Relaxed structures: F-43m GaP(100) on P4/nmm SrTiN2(001)

2 cells of GaP(100) on 2 of SrTiN2(001), with [001] along [110]; the film is strained by +0.9% and +0.9% in the plane and −0.8% along its normal. The learned potential PET-MAD placed the film on the substrate, for up to three pairs of terminations. DFT then relaxed up to 6 Å on each side of the interface, with the rest of the substrate held and the rest of the film rigid, and the same atoms of each slab alone.

The interface (14 Ga, 24 N, 14 P, 12 Sr and 12 Ti atoms), relaxed in r2SCAN+rVV10:
76
Lattice="3.877 3.877 0 -3.877 3.877 0 0 0 53.76" pbc="T T F"
Sr 0.007 1.942 6.973
Sr 0.007 5.819 6.973
N -1.935 3.877 7.13
N 1.942 3.877 7.13
Ti -1.937 3.88 8.946
Ti 1.94 3.88 8.946
N -0.002 0.002 9.606
N 1.935 1.941 9.608
N -0.002 3.879 9.606
N 1.935 5.818 9.608
Ti 0 1.94 10.264
Ti 0 5.817 10.264
N 0 1.939 12.092
N 0 5.816 12.092
Sr -1.938 3.877 12.198
Sr 1.938 3.877 12.198
Sr 0 1.939 14.688
Sr 0 5.816 14.688
N -1.938 3.877 14.795
N 1.938 3.877 14.795
Ti -1.938 3.877 16.623
Ti 1.938 3.877 16.623
N 0 0 17.289
N -1.938 1.939 17.289
N 1.939 1.939 17.289
N 0 3.877 17.289
Ti 0 1.939 17.956
Ti 0 5.816 17.956
N 0 1.939 19.784
N 0 5.816 19.784
Sr -1.938 3.877 19.89
Sr 1.938 3.877 19.89
Sr 0 1.939 22.38
Sr 0 5.816 22.38
N -1.938 3.877 22.487
N 1.938 3.877 22.487
Ti -1.938 3.877 24.311
Ti 1.939 3.877 24.311
N 0.001 0.027 24.949
N 0.001 3.849 24.949
N -1.906 1.938 24.975
N 1.907 1.938 24.974
Ti 0.001 1.938 25.642
Ti 0 5.815 25.604
N 0 5.815 27.346
N 0.001 1.938 27.562
Sr -1.937 3.875 27.713
Sr 1.941 3.876 27.713
Ga 0.005 1.938 29.507
P 0.009 4.052 30.339
P 0.009 7.578 30.339
Ga -1.93 3.876 31.75
Ga 1.947 3.875 31.75
P -1.929 1.937 33.096
P -1.928 5.814 33.097
Ga 0.009 1.937 34.444
Ga 0.01 5.814 34.444
P -3.868 3.876 35.793
P 0.01 3.876 35.793
Ga -1.929 3.876 37.14
Ga 1.948 3.876 37.14
P -1.929 1.937 38.487
P -1.929 5.814 38.487
Ga 0.01 1.937 39.834
Ga 0.01 5.814 39.834
P -3.868 3.876 41.182
P 0.01 3.876 41.182
Ga -1.928 3.88 42.529
Ga 1.949 3.88 42.524
P -1.93 1.939 43.866
P -1.93 5.82 43.865
Ga 0.008 1.943 45.239
Ga 0.008 5.818 45.238
P -3.632 3.88 46.674
P -0.231 3.882 46.674
Ga 1.946 3.877 46.806

The strained slab of F-43m GaP(100) alone (14 Ga and 14 P atoms), relaxed in r2SCAN+rVV10:
28
Lattice="3.877 3.877 0 -3.877 3.877 0 0 0 30.24" pbc="T T F"
Ga 0.012 1.938 6.735
P 0.012 4.115 6.918
P 0.012 7.515 6.919
Ga -1.926 3.876 8.36
Ga 1.95 3.875 8.36
P -1.929 1.937 9.728
P -1.924 5.814 9.729
Ga 0.012 1.936 11.073
Ga 0.012 5.813 11.075
P -3.866 3.874 12.423
P 0.011 3.874 12.423
Ga -1.927 3.874 13.77
Ga 1.95 3.874 13.77
P -1.927 1.936 15.117
P -1.927 5.813 15.117
Ga 0.011 1.936 16.464
Ga 0.012 5.813 16.464
P -3.866 3.874 17.811
P 0.011 3.874 17.811
Ga -1.926 3.879 19.159
Ga 1.951 3.879 19.154
P -1.928 1.938 20.495
P -1.928 5.819 20.495
Ga 0.01 1.942 21.868
Ga 0.01 5.817 21.868
P -3.63 3.879 23.304
P -0.229 3.88 23.304
Ga 1.948 3.875 23.436

The interface (14 Ga, 24 N, 14 P, 12 Sr and 12 Ti atoms), relaxed in r2SCAN+rVV10:
76
Lattice="3.877 3.877 0 -3.877 3.877 0 0 0 56" pbc="T T F"
Sr 0.007 1.942 7.305
Sr 0.007 5.819 7.305
N -1.935 3.877 7.462
N 1.942 3.877 7.462
Ti -1.937 3.88 9.278
Ti 1.94 3.88 9.278
N -0.002 0.002 9.937
N 1.935 1.941 9.94
N -0.002 3.879 9.937
N 1.935 5.818 9.94
Ti 0 1.94 10.595
Ti 0 5.817 10.595
N 0 1.939 12.423
N 0 5.816 12.423
Sr -1.938 3.877 12.53
Sr 1.938 3.877 12.53
Sr 0 1.939 15.02
Sr 0 5.816 15.02
N -1.938 3.877 15.127
N 1.938 3.877 15.127
Ti -1.938 3.877 16.955
Ti 1.938 3.877 16.955
N 0 0 17.621
N -1.938 1.939 17.621
N 1.939 1.939 17.621
N 0 3.877 17.621
Ti 0 1.939 18.288
Ti 0 5.816 18.288
N 0 1.939 20.116
N 0 5.816 20.116
Sr -1.938 3.877 20.222
Sr 1.938 3.877 20.222
Sr 0 1.939 22.712
Sr 0 5.816 22.712
N -1.938 3.877 22.819
N 1.938 3.877 22.819
Ti -1.939 3.876 24.642
Ti 1.938 3.879 24.643
N 0.001 3.884 25.283
N -1.923 5.816 25.279
N 1.924 5.816 25.315
N 0.001 7.749 25.28
Ti -0.01 5.816 25.945
Ti 0.004 1.939 25.984
N 0.025 1.937 27.778
N 0.006 5.82 27.794
Sr -1.988 3.838 28.09
Sr 1.89 3.914 28.093
P -0.262 5.805 29.501
Ga 1.572 5.834 31.009
Ga 0.257 1.96 31.107
P -2.731 3.929 32.261
P 1.146 3.865 32.265
Ga 3.082 3.832 33.633
Ga -0.797 3.961 33.633
P -0.801 1.958 34.946
P -0.782 5.835 35.022
Ga 1.149 1.958 36.334
Ga 1.149 5.835 36.334
P -2.728 3.896 37.681
P 1.149 3.896 37.681
Ga -0.79 3.896 39.028
Ga 3.087 3.896 39.028
P -0.79 1.958 40.375
P -0.79 5.835 40.375
Ga 1.149 1.958 41.722
Ga 1.149 5.835 41.722
P 1.146 3.896 43.049
P -2.732 3.897 43.075
Ga -0.766 3.901 44.406
Ga 3.058 3.901 44.409
P -0.795 1.962 45.777
P -0.792 5.838 45.773
Ga 1.148 1.486 47.036
Ga 1.145 6.313 47.041
P -2.77 3.903 48.725

The strained slab of F-43m GaP(100) alone (14 Ga and 14 P atoms), relaxed in r2SCAN+rVV10:
28
Lattice="3.877 3.877 0 -3.877 3.877 0 0 0 33.6" pbc="T T F"
P -0.8 5.815 7.094
Ga 1.633 1.964 8.776
Ga 0.643 5.841 8.776
P -2.742 3.903 10.045
P 1.14 3.903 10.046
Ga -0.801 3.881 11.412
Ga 3.076 3.917 11.416
P -0.801 1.962 12.77
P -0.802 5.837 12.756
Ga 1.137 1.96 14.109
Ga 1.137 5.837 14.109
P -2.74 3.898 15.457
P 1.137 3.898 15.457
Ga -0.802 3.898 16.804
Ga 3.075 3.898 16.804
P -0.802 1.96 18.151
P -0.802 5.837 18.151
Ga 1.137 1.96 19.498
Ga 1.137 5.837 19.498
P 1.134 3.898 20.825
P -2.744 3.898 20.851
Ga -0.778 3.903 22.181
Ga 3.046 3.902 22.185
P -0.804 5.84 23.549
P -0.806 1.964 23.553
Ga 1.136 1.488 24.811
Ga 1.133 6.315 24.817
P -2.782 3.905 26.501
